Relaxed structures: Fm-3m SrF2(111) on P-3m1 CaMg2Sb2(0001)

9 cells of SrF2(111) on 7 of CaMg2Sb2(0001), with [01-1] along [5-4-10]; the film is strained by +0.5% and +0.5% in the plane and −0.3% along its normal. The learned potential PET-MAD placed the film on the substrate, for up to three pairs of terminations. DFT then relaxed up to 6 Å on each side of the interface, with the rest of the substrate held and the rest of the film rigid, and the same atoms of each slab alone.

The interface (21 Ca, 108 F, 42 Mg, 42 Sb and 54 Sr atoms), relaxed in r2SCAN+rVV10:
267
Lattice="-2.3259 12.0857 0 -9.3036 -8.0572 0 0 0 53.76" pbc="T T F"
Mg -9.306 -2.681 6.569
Mg -4.655 -2.681 6.569
Mg -6.981 1.347 6.569
Mg -2.329 1.347 6.569
Mg -9.306 5.376 6.569
Mg -4.655 5.376 6.569
Mg -2.329 9.404 6.569
Sb -9.305 -5.368 7.163
Sb -6.979 -1.34 7.163
Sb -2.327 -1.34 7.163
Sb -9.305 2.689 7.163
Sb -4.653 2.689 7.163
Sb -6.979 6.717 7.163
Sb -2.327 6.717 7.163
Ca -9.3 -8.055 9.12
Ca -6.974 -4.027 9.12
Ca -9.3 0.002 9.12
Ca -4.648 0.002 9.12
Ca -6.974 4.031 9.12
Ca -2.322 4.031 9.12
Ca -4.648 8.059 9.12
Sb -9.304 -2.686 10.947
Sb -4.652 -2.686 10.947
Sb -6.978 1.343 10.947
Sb -2.326 1.343 10.947
Sb -9.304 5.371 10.947
Sb -4.652 5.371 10.947
Sb -2.326 9.4 10.947
Mg -9.304 -5.371 11.874
Mg -6.978 -1.343 11.874
Mg -2.326 -1.343 11.874
Mg -9.304 2.686 11.874
Mg -4.652 2.686 11.874
Mg -6.978 6.714 11.874
Mg -2.326 6.714 11.874
Mg -9.304 -2.686 13.852
Mg -4.652 -2.686 13.852
Mg -6.978 1.343 13.852
Mg -2.326 1.343 13.852
Mg -9.304 5.371 13.852
Mg -4.652 5.371 13.852
Mg -2.326 9.4 13.852
Sb -9.304 -5.371 14.779
Sb -6.978 -1.343 14.779
Sb -2.326 -1.343 14.779
Sb -9.304 2.686 14.779
Sb -4.652 2.686 14.779
Sb -6.978 6.714 14.779
Sb -2.326 6.714 14.779
Ca -6.978 -4.029 16.632
Ca -9.304 0 16.632
Ca -4.652 0 16.632
Ca 0 0 16.632
Ca -6.978 4.029 16.632
Ca -2.326 4.029 16.632
Ca -4.652 8.057 16.632
Sb -9.304 -2.686 18.485
Sb -4.652 -2.686 18.485
Sb -6.978 1.343 18.485
Sb -2.326 1.343 18.485
Sb -9.304 5.371 18.485
Sb -4.652 5.371 18.485
Sb -2.326 9.4 18.485
Mg -9.304 -5.371 19.412
Mg -6.978 -1.343 19.412
Mg -2.326 -1.343 19.412
Mg -9.304 2.686 19.412
Mg -4.652 2.686 19.412
Mg -6.978 6.714 19.412
Mg -2.326 6.714 19.412
Mg -9.304 -2.686 21.39
Mg -4.652 -2.686 21.39
Mg -6.978 1.343 21.39
Mg -2.326 1.343 21.39
Mg -9.304 5.371 21.39
Mg -4.652 5.371 21.39
Mg -2.326 9.4 21.39
Sb -9.323 -5.378 22.35
Sb -6.966 -1.343 22.295
Sb -2.322 -1.323 22.35
Sb -9.31 2.697 22.295
Sb -4.637 2.672 22.35
Sb -6.978 6.715 22.292
Sb -2.333 6.704 22.295
Ca -6.96 -4.009 24.14
Ca -9.306 0 24.073
Ca -7.005 4.036 24.138
Ca -4.646 8.032 24.14
Ca -4.679 -0.028 24.198
Ca -11.591 4.019 24.197
Ca -2.338 4.067 24.2
Sb -7.088 1.279 25.943
Sb -2.22 9.337 25.95
Sb -4.542 -2.71 26.017
Sb -9.307 -2.555 25.95
Sb -4.735 5.288 26.015
Sb -9.342 5.483 26.017
Mg -6.876 -1.377 26.744
Mg -9.323 2.791 26.739
Mg -2.415 6.643 26.746
Mg -6.982 6.716 26.801
Mg -9.156 -5.063 26.97
Mg -2.139 -1.622 26.971
Mg -4.997 2.665 26.97
Sb -2.331 1.347 27.115
F -6.357 -1.435 28.606
F -9.523 3.268 28.601
F -2.732 6.221 28.608
F -8.62 -4.377 28.831
F -5.86 2.795 28.829
F -6.984 6.719 28.82
F -4.147 9.659 28.832
F -9.312 0.007 29.264
Sr -6.296 -3.651 29.715
Sr -9.946 -2.205 29.739
Sr -7.079 0.56 29.74
Sr -10.908 1.665 29.739
Sr -7.652 4.445 29.714
Sr -4.682 7.282 29.715
Sr -9.456 -6.328 30.016
Sr -3.101 -0.729 30.012
Sr -3.752 3.057 30.013
F -7.012 -5.976 30.542
F -4.013 -3.023 30.542
F -5.282 4.991 30.542
F -4.853 0.84 30.59
F -1.517 3.787 30.592
F -2.957 11.513 30.59
F -7.754 -1.942 30.705
F -8.4 2.33 30.709
F -2.476 7.692 30.704
F -2.336 1.351 31.012
F -6.207 -3.655 32.23
F -7.693 4.529 32.231
F -4.733 7.207 32.23
F -10.101 -2.205 32.289
F -7.001 0.431 32.291
F -10.836 1.798 32.29
F -9.242 -6.236 32.391
F -3.127 -0.96 32.388
F -3.94 3.192 32.389
Sr -6.954 -5.832 33.127
Sr -3.92 -3.143 33.127
Sr -7.77 -1.789 33.129
Sr -0.791 -0.433 33.128
Sr -4.652 0.905 33.127
Sr -8.528 2.242 33.13
Sr -1.563 3.581 33.129
Sr -5.436 4.97 33.127
Sr -2.337 7.628 33.128
F -8.538 -4.02 33.95
F -5.437 -1.335 33.95
F -9.313 0.008 33.95
F -2.335 1.351 33.95
F -6.212 2.694 33.95
F -10.088 4.037 33.95
F -3.111 5.38 33.95
F -6.987 6.722 33.95
F -3.886 9.408 33.95
F -6.988 -5.811 35.622
F -3.887 -3.125 35.622
F -7.763 -1.782 35.622
F -0.786 -0.44 35.622
F -4.662 0.903 35.622
F -8.539 2.246 35.622
F -1.561 3.589 35.622
F -5.437 4.932 35.622
F -2.336 7.617 35.622
Sr -8.538 -4.02 36.447
Sr -5.437 -1.334 36.447
Sr -9.313 0.008 36.447
Sr -2.336 1.351 36.447
Sr -6.212 2.694 36.447
Sr -10.088 4.037 36.447
Sr -3.111 5.38 36.447
Sr -6.987 6.723 36.447
Sr -3.886 9.408 36.447
F -9.313 -6.258 37.272
F -6.212 -3.573 37.272
F -10.088 -2.23 37.272
F -3.111 -0.887 37.272
F -6.987 0.456 37.272
F -10.864 1.799 37.272
F -3.886 3.142 37.272
F -7.763 4.484 37.272
F -4.661 7.17 37.272
F -8.539 -4.021 38.945
F -5.437 -1.335 38.945
F -9.314 0.008 38.945
F -2.336 1.351 38.945
F -6.213 2.694 38.945
F -10.089 4.037 38.945
F -3.111 5.379 38.945
F -6.988 6.722 38.945
F -3.887 9.408 38.945
Sr -9.313 -6.258 39.769
Sr -6.212 -3.573 39.769
Sr -10.088 -2.23 39.769
Sr -3.111 -0.887 39.769
Sr -6.987 0.456 39.769
Sr -10.864 1.799 39.769
Sr -3.886 3.142 39.769
Sr -7.763 4.485 39.769
Sr -4.661 7.17 39.769
F -6.987 -5.811 40.594
F -3.886 -3.125 40.594
F -7.763 -1.782 40.594
F -0.785 -0.439 40.594
F -4.661 0.904 40.594
F -8.538 2.246 40.594
F -1.56 3.589 40.594
F -5.437 4.932 40.594
F -2.335 7.618 40.594
F -9.314 -6.259 42.267
F -6.213 -3.573 42.267
F -10.089 -2.23 42.267
F -3.112 -0.887 42.267
F -6.988 0.456 42.267
F -10.864 1.799 42.267
F -3.887 3.141 42.267
F -7.763 4.484 42.267
F -4.662 7.17 42.267
Sr -6.988 -5.812 43.093
Sr -3.887 -3.127 43.093
Sr -7.764 -1.784 43.093
Sr -0.786 -0.441 43.093
Sr -4.663 0.902 43.093
Sr -8.539 2.245 43.093
Sr -1.561 3.588 43.093
Sr -5.438 4.93 43.093
Sr -2.337 7.616 43.093
F -8.539 -4.018 43.923
F -5.437 -1.333 43.923
F -9.314 0.01 43.923
F -2.336 1.353 43.923
F -6.213 2.696 43.923
F -10.089 4.039 43.923
F -3.112 5.381 43.923
F -6.988 6.724 43.923
F -3.887 9.41 43.923
F -6.987 -5.808 45.565
F -3.886 -3.122 45.565
F -7.762 -1.779 45.565
F -0.784 -0.436 45.565
F -4.661 0.907 45.565
F -8.537 2.249 45.565
F -1.56 3.592 45.565
F -5.436 4.935 45.565
F -2.335 7.621 45.565
Sr -8.537 -4.018 46.394
Sr -5.435 -1.332 46.394
Sr -9.312 0.011 46.394
Sr -2.334 1.354 46.394
Sr -6.211 2.697 46.394
Sr -10.087 4.039 46.394
Sr -3.109 5.382 46.394
Sr -6.986 6.725 46.394
Sr -3.885 9.411 46.394
F -9.314 -6.253 47.197
F -6.213 -3.567 47.197
F -10.089 -2.224 47.197
F -3.112 -0.881 47.197
F -6.988 0.461 47.197
F -10.865 1.804 47.197
F -3.887 3.147 47.197
F -7.764 4.49 47.197
F -4.662 7.176 47.197

The strained slab of Fm-3m SrF2(111) alone (108 F and 54 Sr atoms), relaxed in r2SCAN+rVV10:
162
Lattice="-2.3259 12.0857 0 -9.3036 -8.0572 0 0 0 32" pbc="T T F"
F -8.538 -4.015 6.908
F -5.437 -1.329 6.908
F -9.313 0.013 6.908
F -2.336 1.356 6.908
F -6.212 2.699 6.908
F -10.088 4.042 6.908
F -3.111 5.385 6.908
F -6.987 6.728 6.908
F -3.886 9.414 6.908
Sr -9.314 -6.255 7.712
Sr -6.213 -3.57 7.712
Sr -10.089 -2.227 7.712
Sr -3.112 -0.884 7.712
Sr -6.988 0.459 7.712
Sr -10.865 1.802 7.712
Sr -3.887 3.144 7.712
Sr -7.764 4.487 7.712
Sr -4.662 7.173 7.712
F -6.989 -5.809 8.544
F -3.888 -3.123 8.544
F -7.764 -1.78 8.544
F -0.787 -0.437 8.544
F -4.663 0.905 8.544
F -8.54 2.248 8.544
F -1.562 3.591 8.544
F -5.438 4.934 8.544
F -2.337 7.62 8.544
F -9.314 -6.254 10.183
F -6.213 -3.569 10.183
F -10.09 -2.226 10.183
F -3.112 -0.883 10.183
F -6.988 0.46 10.183
F -10.865 1.803 10.183
F -3.887 3.146 10.183
F -7.764 4.488 10.183
F -4.663 7.174 10.183
Sr -6.99 -5.808 11.018
Sr -3.889 -3.123 11.018
Sr -7.765 -1.78 11.018
Sr -0.787 -0.437 11.018
Sr -4.664 0.906 11.018
Sr -8.54 2.249 11.018
Sr -1.563 3.591 11.018
Sr -5.439 4.934 11.018
Sr -2.338 7.62 11.018
F -8.541 -4.018 11.845
F -5.44 -1.332 11.845
F -9.316 0.01 11.845
F -2.338 1.353 11.845
F -6.215 2.696 11.845
F -10.091 4.039 11.845
F -3.114 5.382 11.845
F -6.99 6.725 11.845
F -3.889 9.41 11.845
F -6.991 -5.809 13.517
F -3.89 -3.123 13.517
F -7.766 -1.78 13.517
F -0.789 -0.437 13.517
F -4.665 0.905 13.517
F -8.542 2.248 13.517
F -1.564 3.591 13.517
F -5.441 4.934 13.517
F -2.339 7.62 13.517
Sr -8.541 -4.018 14.342
Sr -5.44 -1.332 14.342
Sr -9.316 0.011 14.342
Sr -2.339 1.354 14.342
Sr -6.215 2.696 14.342
Sr -10.092 4.039 14.342
Sr -3.114 5.382 14.342
Sr -6.99 6.725 14.342
Sr -3.889 9.411 14.342
F -9.316 -6.256 15.166
F -6.215 -3.57 15.166
F -10.091 -2.228 15.166
F -3.114 -0.885 15.166
F -6.99 0.458 15.166
F -10.867 1.801 15.166
F -3.889 3.144 15.166
F -7.766 4.487 15.166
F -4.664 7.172 15.166
F -8.542 -4.018 16.839
F -5.441 -1.333 16.839
F -9.317 0.01 16.839
F -2.339 1.353 16.839
F -6.216 2.696 16.839
F -10.092 4.039 16.839
F -3.115 5.382 16.839
F -6.991 6.725 16.839
F -3.89 9.41 16.839
Sr -9.316 -6.256 17.664
Sr -6.215 -3.57 17.664
Sr -10.092 -2.227 17.664
Sr -3.114 -0.884 17.664
Sr -6.99 0.458 17.664
Sr -10.867 1.801 17.664
Sr -3.889 3.144 17.664
Sr -7.766 4.487 17.664
Sr -4.665 7.173 17.664
F -6.99 -5.809 18.489
F -3.889 -3.123 18.489
F -7.766 -1.78 18.489
F -0.788 -0.437 18.489
F -4.664 0.906 18.489
F -8.541 2.249 18.489
F -1.563 3.591 18.489
F -5.44 4.934 18.489
F -2.338 7.62 18.489
F -9.317 -6.256 20.161
F -6.216 -3.571 20.161
F -10.092 -2.228 20.161
F -3.115 -0.885 20.161
F -6.991 0.458 20.161
F -10.868 1.801 20.161
F -3.89 3.144 20.161
F -7.766 4.487 20.161
F -4.665 7.172 20.161
Sr -6.992 -5.81 20.988
Sr -3.89 -3.124 20.988
Sr -7.767 -1.782 20.988
Sr -0.789 -0.439 20.988
Sr -4.666 0.904 20.988
Sr -8.542 2.247 20.988
Sr -1.565 3.59 20.988
Sr -5.441 4.933 20.988
Sr -2.34 7.618 20.988
F -8.542 -4.016 21.818
F -5.441 -1.33 21.818
F -9.317 0.012 21.818
F -2.339 1.355 21.818
F -6.216 2.698 21.818
F -10.092 4.041 21.818
F -3.115 5.384 21.818
F -6.991 6.727 21.818
F -3.89 9.412 21.818
F -6.99 -5.805 23.46
F -3.889 -3.12 23.46
F -7.765 -1.777 23.46
F -0.787 -0.434 23.46
F -4.664 0.909 23.46
F -8.54 2.252 23.46
F -1.563 3.595 23.46
F -5.439 4.937 23.46
F -2.338 7.623 23.46
Sr -8.54 -4.015 24.289
Sr -5.438 -1.33 24.289
Sr -9.315 0.013 24.289
Sr -2.337 1.356 24.289
Sr -6.214 2.699 24.289
Sr -10.09 4.042 24.289
Sr -3.113 5.385 24.289
Sr -6.989 6.727 24.289
Sr -3.888 9.413 24.289
F -9.317 -6.251 25.092
F -6.216 -3.565 25.092
F -10.093 -2.222 25.092
F -3.115 -0.879 25.092
F -6.991 0.464 25.092
F -10.868 1.806 25.092
F -3.89 3.149 25.092
F -7.767 4.492 25.092
F -4.665 7.178 25.092
